Relaxed structures: P63/mmc BaAgSb(10-10) on F-43m GaSb(110)

3 cells of BaAgSb(10-10) on 5 of GaSb(110), with [1-21-3] along [1-11]; the film is strained by +1.8% and −3.1% in the plane and +0.6% along its normal. The learned potential PET-MAD placed the film on the substrate, for up to three pairs of terminations. DFT then relaxed up to 6 Å on each side of the interface, with the rest of the substrate held and the rest of the film rigid, and the same atoms of each slab alone.

The interface (36 Ag, 36 Ba, 55 Ga and 91 Sb atoms), relaxed in r2SCAN+rVV10:
218
Lattice="-8.6404 6.1097 0 -4.3202 -12.2194 0 0 0 64" pbc="T T F"
Sb -6.486 -10.483 7.274
Sb -10.806 -4.374 7.274
Sb -6.486 -4.373 7.274
Sb -2.166 -4.373 7.274
Sb -6.486 1.736 7.274
Ga -4.328 -11.761 8.053
Ga -8.648 -5.651 8.053
Ga -4.328 -5.651 8.053
Ga -8.648 0.458 8.053
Ga -4.328 0.458 8.053
Ga -6.476 -9.193 9.611
Ga -10.796 -3.083 9.611
Ga -6.476 -3.083 9.611
Ga -2.156 -3.083 9.611
Ga -6.476 3.026 9.611
Sb -8.638 -7.652 9.739
Sb -4.317 -7.652 9.739
Sb -8.638 -1.542 9.739
Sb -4.317 -1.542 9.739
Sb -8.637 4.568 9.739
Sb -6.477 -10.667 11.846
Sb -10.797 -4.557 11.846
Sb -6.477 -4.557 11.846
Sb -2.157 -4.557 11.846
Sb -6.477 1.552 11.846
Ga -4.317 -12.205 11.882
Ga -8.638 -6.095 11.882
Ga -4.317 -6.095 11.882
Ga -8.638 0.015 11.882
Ga -4.317 0.015 11.882
Ga -6.48 -9.165 14.028
Sb -8.64 -7.637 14.028
Sb -4.32 -7.637 14.028
Ga -10.801 -3.055 14.028
Ga -6.48 -3.055 14.028
Ga -2.16 -3.055 14.028
Sb -8.64 -1.527 14.028
Sb -4.32 -1.527 14.028
Ga -6.48 3.055 14.028
Sb -8.64 4.582 14.028
Ga -8.64 -6.11 16.188
Ga -4.32 -6.11 16.188
Sb -10.801 -4.582 16.188
Sb -6.48 -4.582 16.188
Sb -2.16 -4.582 16.188
Ga -8.64 0 16.188
Ga -4.32 0 16.188
Ga 0 0 16.188
Sb -6.48 1.527 16.188
Sb -2.16 1.527 16.188
Ga -6.48 -9.165 18.348
Sb -8.64 -7.637 18.348
Sb -4.32 -7.637 18.348
Ga -10.801 -3.055 18.348
Ga -6.48 -3.055 18.348
Ga -2.16 -3.055 18.348
Sb -8.64 -1.527 18.348
Sb -4.32 -1.527 18.348
Ga -6.48 3.055 18.348
Sb -8.64 4.582 18.348
Ga -8.64 -6.11 20.508
Ga -4.32 -6.11 20.508
Sb -10.801 -4.582 20.508
Sb -6.48 -4.582 20.508
Sb -2.16 -4.582 20.508
Ga -8.64 0 20.508
Ga -4.32 0 20.508
Ga 0 0 20.508
Sb -6.48 1.527 20.508
Sb -2.16 1.527 20.508
Ga -6.48 -9.165 22.668
Sb -8.64 -7.637 22.668
Sb -4.32 -7.637 22.668
Ga -10.801 -3.055 22.668
Ga -6.48 -3.055 22.668
Ga -2.16 -3.055 22.668
Sb -8.64 -1.527 22.668
Sb -4.32 -1.527 22.668
Ga -6.48 3.055 22.668
Sb -8.64 4.582 22.668
Sb -10.803 -4.607 24.745
Sb -2.154 1.423 24.729
Ga -8.624 -6.075 24.776
Ga -4.296 -6.018 24.75
Ga -8.633 6.048 24.842
Sb -6.475 -4.522 24.886
Sb -2.14 -4.525 24.909
Ga -4.346 -0.067 24.908
Ga -8.617 0.015 24.864
Sb -6.467 1.542 24.87
Ga -6.379 -9.168 26.732
Ga -10.622 -2.92 26.735
Sb -8.616 -7.799 26.792
Sb -4.223 -7.664 26.804
Sb -8.723 4.501 27.016
Ga -6.445 -3.025 27.122
Sb -8.538 -1.395 27.127
Ga -6.541 2.986 27.12
Sb -4.301 -1.457 27.22
Ga -2.24 -3.172 27.256
Ga -8.403 -5.81 28.388
Ga -4.387 -11.77 28.625
Ga -4.185 -5.85 28.649
Sb -10.644 -4.612 28.694
Sb -6.558 -10.133 29.122
Ga -4.311 0.437 29.247
Sb -6.333 -4.566 29.397
Ga -8.572 0.055 29.444
Sb -6.559 1.846 29.502
Sb -2.167 -4.546 29.64
Ag -5.624 -1.749 30.345
Ag -10.082 -3.244 30.838
Ag -1.108 0.301 30.924
Sb -8.078 -1.74 31.586
Sb -3.469 -0.609 31.756
Sb -12.111 -4.447 32.138
Ba -6.578 0.879 33.026
Ba -6.714 -9.457 33.068
Ba -4.528 -3.531 33.081
Ba -8.862 -5.337 33.168
Ba -11.141 -1.224 33.225
Ba -8.788 4.655 33.358
Ag -7.889 -2.093 34.442
Sb -5.679 -6.418 34.517
Sb -5.576 3.8 34.529
Ag -3.521 -0.313 34.552
Sb -9.951 1.705 34.574
Ag -12.138 -4.393 34.811
Sb -5.665 -1.35 35.903
Ag -7.782 -7.433 35.998
Ag -3.511 -5.387 35.99
Sb -9.906 -3.333 35.95
Sb -1.402 0.716 35.988
Ag -7.739 2.706 35.985
Ba -4.57 -8.448 37.374
Ba -11.049 -6.412 37.374
Ba -6.729 -4.375 37.374
Ba -2.409 -2.338 37.374
Ba -8.89 -0.302 37.374
Ba -4.57 1.735 37.374
Sb -7.809 -7.43 38.779
Sb -3.488 -5.393 38.779
Ag -9.971 -3.356 38.776
Ag -5.651 -1.32 38.776
Ag -1.331 0.717 38.776
Sb -7.809 2.753 38.779
Ag -5.649 -6.411 40.192
Sb -12.13 -4.376 40.188
Sb -7.809 -2.339 40.188
Sb -3.489 -0.303 40.188
Ag -9.969 1.735 40.192
Ag -5.649 3.772 40.192
Ba -6.73 -9.467 41.593
Ba -8.889 -5.393 41.593
Ba -4.569 -3.357 41.593
Ba -11.05 -1.32 41.593
Ba -6.73 0.716 41.593
Ba -8.889 4.79 41.593
Sb -5.648 -6.411 42.998
Ag -12.131 -4.375 42.994
Ag -7.811 -2.338 42.994
Ag -3.491 -0.301 42.994
Sb -9.969 1.735 42.998
Sb -5.648 3.772 42.998
Ag -7.809 -7.429 44.411
Ag -3.489 -5.393 44.411
Sb -9.969 -3.358 44.407
Sb -5.649 -1.321 44.407
Sb -1.329 0.716 44.407
Ag -7.809 2.754 44.411
Ba -4.57 -8.448 45.812
Ba -11.049 -6.412 45.812
Ba -6.729 -4.375 45.812
Ba -2.409 -2.338 45.812
Ba -8.89 -0.302 45.812
Ba -4.57 1.735 45.812
Sb -7.809 -7.43 47.217
Sb -3.488 -5.393 47.217
Ag -9.971 -3.356 47.213
Ag -5.651 -1.32 47.213
Ag -1.331 0.717 47.213
Sb -7.809 2.753 47.217
Ag -5.649 -6.411 48.63
Sb -12.13 -4.376 48.626
Sb -7.809 -2.339 48.626
Sb -3.489 -0.303 48.626
Ag -9.969 1.735 48.63
Ag -5.649 3.772 48.63
Ba -6.73 -9.467 50.031
Ba -8.889 -5.393 50.031
Ba -4.569 -3.357 50.031
Ba -11.05 -1.32 50.031
Ba -6.73 0.716 50.031
Ba -8.889 4.79 50.031
Sb -5.648 -6.412 51.442
Ag -12.127 -4.375 51.412
Ag -7.806 -2.339 51.412
Ag -3.486 -0.302 51.412
Sb -9.969 1.734 51.442
Sb -5.648 3.771 51.442
Ag -7.811 -7.426 52.855
Ag -3.491 -5.39 52.855
Sb -9.965 -3.36 52.903
Sb -5.645 -1.324 52.903
Sb -1.325 0.713 52.903
Ag -7.811 2.756 52.855
Ba -4.593 -8.456 54.173
Ba -11.024 -6.408 54.177
Ba -6.704 -4.372 54.177
Ba -2.384 -2.335 54.177
Ba -8.913 -0.309 54.173
Ba -4.593 1.727 54.173
Sb -7.8 -7.441 55.66
Sb -3.48 -5.405 55.66
Sb -7.8 2.741 55.66
Ag -5.645 -6.417 56.764
Ag -9.966 1.729 56.764
Ag -5.645 3.766 56.764

The strained slab of P63/mmc BaAgSb(10-10) alone (36 Ag, 36 Ba and 36 Sb atoms), relaxed in r2SCAN+rVV10:
108
Lattice="-8.6404 6.1097 0 -4.3202 -12.2194 0 0 0 40.32" pbc="T T F"
Ag -9.914 -3.34 7.142
Ag -5.594 -1.305 7.143
Ag -1.274 0.733 7.143
Sb -12.063 -4.383 8.225
Sb -7.745 -2.342 8.226
Sb -3.424 -0.308 8.225
Ba -6.65 -9.461 9.676
Ba -8.857 -5.39 9.674
Ba -4.536 -3.354 9.675
Ba -10.971 -1.314 9.676
Ba -6.65 0.722 9.677
Ba -8.856 4.792 9.674
Sb -5.59 -6.41 10.97
Ag -12.073 -4.367 11.008
Ag -7.753 -2.33 11.009
Ag -3.432 -0.294 11.008
Sb -9.91 1.737 10.971
Sb -5.589 3.774 10.97
Ag -7.75 -7.425 12.438
Ag -3.431 -5.389 12.437
Sb -9.912 -3.351 12.428
Sb -5.591 -1.315 12.428
Sb -1.27 0.722 12.428
Ag -7.751 2.759 12.437
Ba -4.512 -8.442 13.833
Ba -10.991 -6.405 13.833
Ba -6.671 -4.369 13.833
Ba -2.351 -2.332 13.833
Ba -8.832 -0.296 13.833
Ba -4.512 1.741 13.833
Sb -7.75 -7.423 15.238
Sb -3.43 -5.387 15.238
Ag -9.913 -3.35 15.234
Ag -5.593 -1.313 15.234
Ag -1.273 0.723 15.234
Sb -7.75 2.76 15.238
Sb -12.071 -4.37 16.647
Sb -7.751 -2.333 16.647
Sb -3.431 -0.296 16.647
Ag -5.591 -6.405 16.651
Ag -9.911 1.742 16.651
Ag -5.591 3.778 16.651
Ba -6.672 -9.46 18.052
Ba -8.831 -5.387 18.052
Ba -4.511 -3.35 18.052
Ba -10.992 -1.314 18.052
Ba -6.672 0.723 18.052
Ba -8.831 4.796 18.052
Sb -5.59 -6.405 19.456
Ag -12.073 -4.368 19.453
Ag -7.753 -2.332 19.453
Ag -3.433 -0.295 19.453
Sb -9.911 1.741 19.456
Sb -5.59 3.778 19.456
Ag -7.751 -7.423 20.87
Ag -3.431 -5.386 20.87
Sb -9.911 -3.351 20.866
Sb -5.591 -1.315 20.866
Sb -1.271 0.722 20.866
Ag -7.751 2.76 20.87
Ba -4.512 -8.442 22.271
Ba -10.991 -6.405 22.271
Ba -6.671 -4.369 22.271
Ba -2.351 -2.332 22.271
Ba -8.832 -0.296 22.271
Ba -4.512 1.741 22.271
Sb -7.75 -7.423 23.675
Sb -3.43 -5.387 23.675
Ag -9.913 -3.35 23.672
Ag -5.593 -1.313 23.672
Ag -1.273 0.723 23.672
Sb -7.75 2.76 23.675
Ag -5.591 -6.405 25.089
Sb -12.071 -4.37 25.085
Sb -7.751 -2.333 25.085
Sb -3.431 -0.296 25.085
Ag -9.911 1.742 25.089
Ag -5.591 3.778 25.089
Ba -6.672 -9.46 26.49
Ba -8.831 -5.387 26.489
Ba -4.511 -3.35 26.489
Ba -10.992 -1.314 26.49
Ba -6.672 0.723 26.49
Ba -8.831 4.796 26.489
Sb -5.59 -6.406 27.901
Ag -12.069 -4.369 27.871
Ag -7.748 -2.332 27.871
Ag -3.428 -0.296 27.871
Sb -9.91 1.741 27.901
Sb -5.59 3.777 27.901
Ag -7.753 -7.42 29.314
Ag -3.433 -5.383 29.314
Ag -7.753 2.763 29.314
Sb -9.907 -3.354 29.362
Sb -5.587 -1.317 29.362
Sb -1.267 0.719 29.362
Ba -4.534 -8.449 30.632
Ba -10.966 -6.402 30.636
Ba -6.646 -4.366 30.636
Ba -2.326 -2.329 30.636
Ba -8.855 -0.303 30.632
Ba -4.534 1.734 30.632
Sb -7.742 -7.435 32.119
Sb -3.422 -5.399 32.119
Sb -7.742 2.748 32.119
Ag -5.587 -6.411 33.223
Ag -9.907 1.736 33.223
Ag -5.587 3.772 33.223
